Relaxed crystal structures

MgV2O6 (Pbcn), relaxed in SCAN:
{"group": "Pbcn", "cell": {"a": 13.504, "b": 5.551, "c": 4.787}, "sites": [["Mg", "4c", 0, 0.1816, 0.25], ["V", "8d", 0.1623, 0.3158, 0.7452], ["O", "8d", 0.0834, 0.1216, 0.6019], ["O", "8d", 0.0984, 0.4006, 0.0487], ["O", "8d", 0.2463, 0.3623, 0.4025]]}
